Relaxed surfaces of Sr2YRuO6 (P21/c)

Miller indices refer to the conventional cell with roughly a = 5.8 Å, b = 5.9 Å, c = 10.1 Å, beta = 124.9°. A slab's termination, or an adsorbate's site, needn't be the most stable one. Unless it was free, the lattice is the bulk crystal's, which may come from another functional.

A (010) slab (24 O, 4 Ru, 8 Sr and 4 Y atoms), relaxed in r2SCAN:
40
Lattice="5.7669 0 0 -0.052 8.1684 0 0 0 26.7849" pbc="T T F"
O 3.7 0.052 8.052
O 4.103 3.961 8.163
Y 5.569 0.062 8.909
O 0.345 2.21 8.871
Sr 2.941 6.126 8.979
O 5.55 6.003 9.14
Sr 2.84 2.005 9.18
Ru 5.629 4.044 9.176
O 1.651 4.272 10.073
O 1.675 7.934 10.371
O 4.503 0.286 10.805
O 4.78 3.847 10.808
Sr 0.034 6.201 11.745
Ru 2.883 0.011 11.902
O 2.521 1.914 11.853
Y 2.827 4.074 11.937
O 3.233 6.255 11.941
Sr 5.752 1.992 12.206
O 1.301 7.9 13.097
O 1.13 4.368 13.275
O 4.039 0.284 13.511
O 4.21 3.815 13.688
Sr 2.842 6.076 14.58
O 0.375 2.171 14.845
Y 5.684 8.158 14.848
Ru -0.027 4.095 14.884
O 5.378 5.998 14.932
Sr 2.944 2.117 15.041
O 1.593 4.37 15.981
O 1.869 7.93 15.978
O 4.584 3.85 16.414
O 4.559 0.188 16.712
O 2.692 1.918 17.646
Sr 5.697 6.089 17.606
Ru 2.719 8.128 17.61
Sr 0.083 2.042 17.806
Y 2.659 4.146 17.877
O 3.202 6.294 17.915
O 1.193 8.045 18.623
O 0.79 4.136 18.733

A (010) slab with OH added as an adsorbate (1 H, 25 O, 4 Ru, 8 Sr and 4 Y atoms, net moment 0.9 μB), relaxed in r2SCAN with the first 28 atoms held:
42
Lattice="5.7669 0 0 -0.052 8.1684 0 0 0 26.7849" pbc="T T F"
O 3.7 0.052 6.802
O 4.103 3.961 6.913
O 0.345 2.21 7.621
Y 5.569 0.062 7.659
Sr 2.941 6.126 7.729
Sr 2.84 2.005 7.93
Ru 5.629 4.044 7.926
O 5.55 6.003 7.89
O 1.651 4.272 8.823
O 1.675 7.934 9.121
O 4.503 0.286 9.555
O 4.78 3.847 9.558
Sr 0.034 6.201 10.495
O 2.521 1.914 10.603
Ru 2.883 0.011 10.652
Y 2.827 4.074 10.687
O 3.233 6.255 10.691
Sr 5.752 1.992 10.956
O 1.301 7.9 11.847
O 1.13 4.368 12.025
O 4.039 0.284 12.261
O 4.21 3.815 12.438
Sr 2.842 6.076 13.33
O 0.375 2.171 13.595
Ru -0.027 4.095 13.634
Y 5.684 8.158 13.598
O 5.378 5.998 13.682
Sr 2.944 2.117 13.791
O 1.602 4.382 14.702
O 1.682 7.815 14.927
O 4.601 3.832 15.179
O 4.412 0.272 15.332
O 2.591 1.902 16.308
Sr -0.018 6.152 16.382
O 3.236 6.296 16.535
Ru 2.812 8.128 16.466
Y 2.667 4.109 16.561
Sr 0.028 1.972 16.712
O 0.815 4.169 17.471
O 1.411 8.064 17.567
O 4.226 0.332 17.935
H 3.798 0.227 18.789

A (010) slab with OH added as an adsorbate (1 H, 25 O, 4 Ru, 8 Sr and 4 Y atoms, net moment 1 μB), relaxed in r2SCAN with the first 28 atoms held:
42
Lattice="5.7669 0 0 -0.052 8.1684 0 0 0 26.7849" pbc="T T F"
O 3.7 0.052 6.802
O 4.103 3.961 6.913
O 0.345 2.21 7.621
Y 5.569 0.062 7.659
Sr 2.941 6.126 7.729
Sr 2.84 2.005 7.93
Ru 5.629 4.044 7.926
O 5.55 6.003 7.89
O 1.651 4.272 8.823
O 1.675 7.934 9.121
O 4.503 0.286 9.555
O 4.78 3.847 9.558
Sr 0.034 6.201 10.495
O 2.521 1.914 10.603
Ru 2.883 0.011 10.652
Y 2.827 4.074 10.687
O 3.233 6.255 10.691
Sr 5.752 1.992 10.956
O 1.301 7.9 11.847
O 1.13 4.368 12.025
O 4.039 0.284 12.261
O 4.21 3.815 12.438
Sr 2.842 6.076 13.33
O 0.375 2.171 13.595
Ru -0.027 4.095 13.634
Y 5.684 8.158 13.598
O 5.378 5.998 13.682
Sr 2.944 2.117 13.791
O 1.57 4.374 14.694
O 1.804 7.837 14.796
O 4.648 3.797 15.18
O 4.686 0.232 15.753
O 2.578 1.836 16.182
Sr 0.091 5.942 16.3
O 3.313 6.232 16.288
Ru 2.851 8.087 16.254
Y 2.888 4.052 16.743
Sr 0.099 2.203 16.91
O 1.017 4.267 17.546
O 1.919 8.001 17.709
O 4.194 3.281 18.302
H 4.758 3.759 18.916

A (010) slab (24 O, 4 Ru, 8 Sr and 4 Y atoms), relaxed in HSE06+D4 with the first 28 atoms held:
40
Lattice="5.7669 0 0 -0.052 8.1684 0 0 0 26.7849" pbc="T T F"
O 3.7 0.052 6.802
O 4.103 3.961 6.913
O 0.345 2.21 7.621
Y 5.569 0.062 7.659
Sr 2.941 6.126 7.729
Sr 2.84 2.005 7.93
Ru 5.629 4.044 7.926
O 5.55 6.003 7.89
O 1.651 4.272 8.823
O 1.675 7.934 9.121
O 4.503 0.286 9.555
O 4.78 3.847 9.558
Sr 0.034 6.201 10.495
O 2.521 1.914 10.603
Ru 2.883 0.011 10.652
Y 2.827 4.074 10.687
O 3.233 6.255 10.691
Sr 5.752 1.992 10.956
O 1.301 7.9 11.847
O 1.13 4.368 12.025
O 4.039 0.284 12.261
O 4.21 3.815 12.438
Sr 2.842 6.076 13.33
O 0.375 2.171 13.595
Ru -0.027 4.095 13.634
Y 5.684 8.158 13.598
O 5.378 5.998 13.682
Sr 2.944 2.117 13.791
O 1.586 4.371 14.701
O 1.883 7.935 14.701
O 4.597 3.851 15.146
O 4.56 0.195 15.454
Sr 5.686 6.084 16.343
Ru 2.722 8.128 16.32
O 2.69 1.912 16.36
Sr 0.092 2.047 16.532
Y 2.652 4.149 16.58
O 3.199 6.3 16.61
O 1.211 8.04 17.319
O 0.802 4.136 17.446

A (010) slab with OH added as an adsorbate (1 H, 25 O, 4 Ru, 8 Sr and 4 Y atoms, net moment 1 μB), relaxed in HSE06+D4 with the first 28 atoms held:
42
Lattice="5.7669 0 0 -0.052 8.1684 0 0 0 26.7849" pbc="T T F"
O 3.7 0.052 6.802
O 4.103 3.961 6.913
O 0.345 2.21 7.621
Y 5.569 0.062 7.659
Sr 2.941 6.126 7.729
Sr 2.84 2.005 7.93
Ru 5.629 4.044 7.926
O 5.55 6.003 7.89
O 1.651 4.272 8.823
O 1.675 7.934 9.121
O 4.503 0.286 9.555
O 4.78 3.847 9.558
Sr 0.034 6.201 10.495
O 2.521 1.914 10.603
Ru 2.883 0.011 10.652
Y 2.827 4.074 10.687
O 3.233 6.255 10.691
Sr 5.752 1.992 10.956
O 1.301 7.9 11.847
O 1.13 4.368 12.025
O 4.039 0.284 12.261
O 4.21 3.815 12.438
Sr 2.842 6.076 13.33
O 0.375 2.171 13.595
Ru -0.027 4.095 13.634
Y 5.684 8.158 13.598
O 5.378 5.998 13.682
Sr 2.944 2.117 13.791
O 1.594 4.382 14.682
O 1.653 7.775 14.956
O 4.625 3.846 15.167
O 4.367 0.32 15.288
O 2.599 1.906 16.26
Sr -0.005 6.109 16.347
Ru 2.838 8.08 16.419
Y 2.662 4.069 16.519
O 3.249 6.285 16.454
Sr 0.047 1.991 16.653
O 0.836 4.169 17.443
O 1.541 8.156 17.581
O 4.307 0.246 17.835
H 3.901 0.176 18.701

A (11-1) slab (36 O, 6 Ru, 12 Sr and 6 Y atoms), relaxed in r2SCAN with the first 20 atoms held:
60
Lattice="8.1685 0 0 0.0367 8.1844 0 0 0 26.1682" pbc="T T F"
O 6.316 7.934 11.792
O 2.213 3.697 11.936
O 3.806 5.976 11.862
O 0.352 6.243 11.881
Y 0.037 4.063 12.16
Ru 4.121 4.063 12.16
Ru 0.055 8.156 12.16
Y 4.139 8.156 12.16
O 7.89 1.884 12.439
O 6.029 4.43 12.384
O 1.926 0.193 12.528
O 4.436 2.151 12.458
Sr 2.09 6.203 14.036
Sr 2.085 2.173 14.099
O 3.824 4.329 14.075
O 7.909 7.844 14.07
Sr 6.156 1.832 14.313
O 0.37 4.346 14.342
O 4.454 7.861 14.337
Sr 6.188 5.987 14.376
O 6.333 4.094 7.831
O 4.044 1.866 7.935
O 0.125 2.198 7.935
O 2.24 8.045 7.936
Y 4.154 4.061 8.046
Y -0.001 0 8.056
Ru 8.161 4.061 8.233
Ru 4.065 0.003 8.256
O 5.999 0.025 8.427
O 1.948 4.151 8.385
O 8.15 6 8.408
O 4.19 6.252 8.408
Sr 2.047 2.111 9.875
Sr 2.073 6.204 9.928
O 7.872 3.792 10.036
O 3.788 0.283 10.055
Sr 6.153 6.02 10.067
O 0.301 0.277 10.202
Sr 6.144 1.894 10.164
O 4.409 3.809 10.194
O 3.789 1.868 16.014
O 0.395 2.128 16.032
O 6.312 3.766 15.974
O 2.264 7.755 16.021
Ru 0.072 4.041 16.292
Y 4.101 4.051 16.296
Y 0.067 8.126 16.292
Ru 4.172 8.139 16.276
O 6.038 0.338 16.451
O 7.897 5.948 16.5
O 4.504 6.225 16.547
O 1.956 4.325 16.67
Sr 2.038 1.999 18.039
Sr 2.186 6.429 18.088
O 3.867 0.168 18.181
Sr 6.125 2.052 18.177
O 7.928 3.78 18.196
Sr 6.219 5.699 18.235
O 0.5 0.097 18.408
O 4.572 3.876 18.433

A (001) slab (24 O, 4 Ru, 8 Sr and 4 Y atoms), relaxed in r2SCAN with the first 17 atoms held:
40
Lattice="5.7669 0 0 0 5.8077 0 0 0 30.1533" pbc="T T F"
Y 0.052 0 12.106
Ru 2.935 2.904 12.106
O 1.802 1.337 12.428
O 1.391 4.064 12.413
O 3.365 3.006 14.011
Sr 2.904 5.611 14.142
Sr 0.109 2.707 14.155
O 5.415 0.102 14.285
O 1.622 1.161 15.884
O 1.212 4.241 15.868
Ru 0.078 0 16.19
Y 2.961 2.904 16.19
O 4.711 1.567 16.512
O 4.301 4.647 16.497
O 0.507 5.706 18.096
Sr 3.019 0.196 18.239
Sr 0.046 3.1 18.226
O 1.392 1.349 7.861
O 1.286 4.442 7.859
Y 2.895 2.965 8.003
Ru 0.081 0.045 8.192
O 4.488 1.441 8.34
O 4.399 4.539 8.368
Sr 0 3.008 9.943
Sr 2.988 0.156 9.98
O 0.449 5.806 9.993
O 2.541 2.839 10.151
O 4.475 1.744 11.791
O 4.066 4.472 11.788
O 2.589 2.803 18.38
O 4.577 1.793 20.031
O 4.068 4.512 20.038
Ru 2.965 2.886 20.318
Y 0.121 5.782 20.317
O 1.902 1.273 20.571
O 1.371 3.987 20.567
Sr 5.744 2.643 22.145
O 3.305 3.016 22.221
Sr 3.098 5.572 22.151
O 5.456 0.197 22.439

A (10-1) slab (24 O, 4 Ru, 8 Sr and 4 Y atoms), relaxed in r2SCAN:
40
Lattice="5.8077 0 0 0 8.1685 0 0 0 26.7249" pbc="T T F"
O 0.789 4.064 8.038
O 1.243 0.081 8.2
O 3.096 6.31 8.741
Y 2.654 4.13 8.908
Sr 5.696 2.076 9.033
Sr 5.778 6.129 8.977
O 2.999 1.944 9.213
Ru 2.796 8.153 9.176
O 4.605 8.088 10.067
O 4.605 4.311 10.389
O 1.624 4.411 10.792
O 1.972 7.98 10.824
O 0.18 2.212 11.519
Y 5.8 0.057 11.921
Sr 2.793 2.125 11.912
Ru 0.01 4.113 11.889
Sr 3.13 6.047 11.938
O 5.724 6.04 12.248
O 4.277 3.825 13.061
O 4.109 0.317 13.27
O 1.206 3.859 13.456
O 1.373 0.351 13.665
O 2.82 6.305 14.479
Ru 2.914 0.063 14.838
Sr 5.697 2.052 14.813
Y 2.896 4.119 14.805
Sr 0.226 6.298 14.788
O 3.084 1.965 15.207
O 4.876 4.365 15.903
O 4.528 7.933 15.934
O 1.701 8.033 16.337
O 1.702 4.256 16.66
O 0.095 2.232 17.513
Ru 5.7 4.192 17.55
Sr 2.793 2.1 17.693
Sr 2.874 6.215 17.749
Y 5.559 0.045 17.818
O 0.193 6.034 17.986
O 4.148 4.095 18.527
O 3.694 0.112 18.688

A (12-1) slab (48 O, 8 Ru, 16 Sr and 8 Y atoms), relaxed in r2SCAN with the first 34 atoms held:
80
Lattice="8.1685 0 0 0.0734 12.9132 0 0 0 26.5076" pbc="T T F"
Y 0.037 2.539 11.182
Ru 4.121 2.539 11.182
O 6.029 2.957 11.279
Sr 6.193 8.867 11.338
O 7.909 6.73 11.796
O 4.454 6.83 12.044
O 7.89 0.56 12.138
O 4.436 0.82 12.071
O 6.352 11.244 12.2
Sr 2.09 5.163 12.284
Ru 0.092 11.571 12.479
Y 4.176 11.571 12.479
Sr 6.188 5.065 12.675
O 0.388 9.668 12.821
O 2 11.897 12.758
O 3.824 3.398 12.914
O 3.843 9.408 12.887
O 0.37 3.498 13.162
Sr 2.085 1.361 13.62
O 2.25 7.271 13.679
Y 0.073 7.689 13.776
Ru 4.158 7.689 13.776
Sr 6.156 1.105 13.932
O 6.066 8.108 13.873
O 7.946 11.88 14.39
O 4.491 11.981 14.638
O 7.927 5.711 14.731
O 4.472 5.97 14.665
O 6.316 3.481 14.794
Sr 2.127 10.313 14.877
Ru 0.055 3.808 15.073
Y 4.139 3.808 15.073
Sr 6.225 10.216 15.268
O 1.963 4.135 15.352
O 3.881 12.013 7.765
O 2.169 10.106 8.472
Y 8.161 10.193 8.7
Ru 4.064 10.496 8.715
O 6.036 10.654 8.762
Sr 6.124 3.458 8.936
O 7.788 1.604 9.26
Sr 2.228 0.353 9.44
O 4.403 1.72 9.471
O 6.342 6.102 9.456
O 8.016 8.336 9.631
O 4.268 8.655 9.627
Y 4.139 6.489 9.898
Ru 8.17 6.412 9.997
Sr 6.222 12.902 10.076
O 0.196 4.572 10.185
O 1.918 6.674 10.154
O 3.969 4.339 10.333
O 3.746 11.311 10.349
O 0.368 11.256 10.495
Sr 2.123 9.157 10.949
O 2.221 2.133 11.142
O 0.329 1.892 15.384
O 3.807 1.662 15.47
O 3.844 8.489 15.612
O 0.481 8.625 15.716
Sr 2.068 6.404 16.162
O 2.251 12.451 16.179
O 5.981 0.354 16.408
Y 8.196 12.838 16.448
Ru 4.15 12.888 16.366
Sr 6.382 5.995 16.671
O 7.92 4.039 16.965
O 4.55 4.304 17.195
O 8.173 10.757 17.336
O 4.335 11.087 17.269
Sr 1.981 2.518 17.38
O 6.369 8.597 17.44
Ru 0.182 8.832 17.541
Sr 6.064 2.457 17.629
Y 4.211 9.094 17.607
O 0.338 7.018 17.869
O 3.767 0.813 18.046
O 2.051 9.151 18.09
O 0.528 0.847 18.287
Sr 2.129 11.902 18.57

A (013) slab (60 O, 10 Ru, 20 Sr and 10 Y atoms), relaxed in r2SCAN with the first 40 atoms held:
100
Lattice="5.7669 0 0 -0.052 19.2427 0 0 0 28.465" pbc="T T F"
Ru 0.026 3.525 11.86
Ru 2.883 13.146 11.86
O 1.57 4.706 12.076
O 4.017 14.702 12.234
Sr 2.852 9.475 12.388
Sr 5.761 0.209 12.554
O 5.363 9.684 12.644
O 1.339 14.067 12.631
O 2.454 19.121 12.557
O 4.659 4.807 12.817
Y 2.909 6.154 13.093
Y 0 15.775 13.093
O 1.16 7.501 13.369
O 0.455 2.624 13.542
Sr 0.057 12.099 13.632
O 3.313 12.43 13.629
O 4.428 17.484 13.555
Sr 2.967 2.833 13.799
O 1.75 16.849 13.952
O 4.249 7.602 14.111
Ru 0.026 8.783 14.326
Ru 2.883 18.405 14.326
O 1.57 9.964 14.541
O 4.069 0.717 14.699
Sr 2.852 14.733 14.853
O 2.506 5.137 15.023
Sr -0.005 5.468 15.02
O 1.391 0.083 15.096
O 5.363 14.943 15.109
O 4.659 10.065 15.282
Y 0.052 1.791 15.558
Y 2.909 11.412 15.558
O 1.16 12.759 15.834
O 4.48 3.499 16.021
O 0.455 7.882 16.008
Sr 0.057 17.357 16.097
O 3.313 17.688 16.094
Sr 2.967 8.092 16.264
O 1.802 2.865 16.417
O 4.249 12.861 16.576
O 1.06 3.808 7.706
Y 0.057 5.463 8.237
O 4.153 6.916 8.525
O 5.469 16.204 8.488
Sr 0.135 1.899 8.577
O 3.569 2.031 8.871
O 0.433 11.882 8.882
Sr 2.792 11.739 9.057
O 1.632 6.42 9.236
O 1.313 18.823 9.267
Ru 2.903 7.853 9.546
Ru 0.046 17.559 9.494
O 3.877 9.491 9.635
Sr 2.762 4.138 9.775
O 2.55 13.932 10.129
Sr 0.068 13.958 10.07
O 5.32 4.492 10.159
O 1.395 8.834 10.281
Y -0.027 10.509 10.441
O 4.414 18.439 10.396
Y 2.957 0.913 10.487
O 1.171 2.239 10.867
O 4.403 12.176 11.14
O 0.458 16.744 11.145
O 3.408 7.24 11.215
Sr 0.093 6.86 11.261
O 1.734 11.604 11.48
Sr 2.909 16.715 11.496
O 4.3 2.271 11.694
Ru 2.965 4.42 16.811
Ru 0.034 14.07 16.804
O 1.58 15.226 17.026
O 4.094 5.996 17.107
Sr 2.862 0.754 17.152
O 5.332 0.622 17.412
Sr 0.001 10.885 17.354
O 2.447 10.381 17.513
O 1.481 5.427 17.632
O 4.67 15.378 17.67
Y -0.005 7.031 18.201
Y 2.969 16.68 18.214
O 4.491 8.977 18.378
O 1.145 17.887 18.413
O 3.417 3.571 18.546
O 0.355 13.204 18.51
Sr 2.839 13.324 18.666
Sr 0.195 3.65 18.945
Ru 0.026 0.06 19.105
O 1.6 1.196 19.212
O 1.83 8.192 19.201
Ru 2.941 9.626 19.191
O 4.453 17.951 19.354
Sr 0.175 15.689 19.691
O 5.222 5.847 19.785
O 2.511 15.344 19.806
Sr 2.851 5.788 19.882
O 4.934 1.374 20.134
O 3.033 11.027 20.193
Y 2.952 2.33 20.333
O 1.875 3.927 20.896
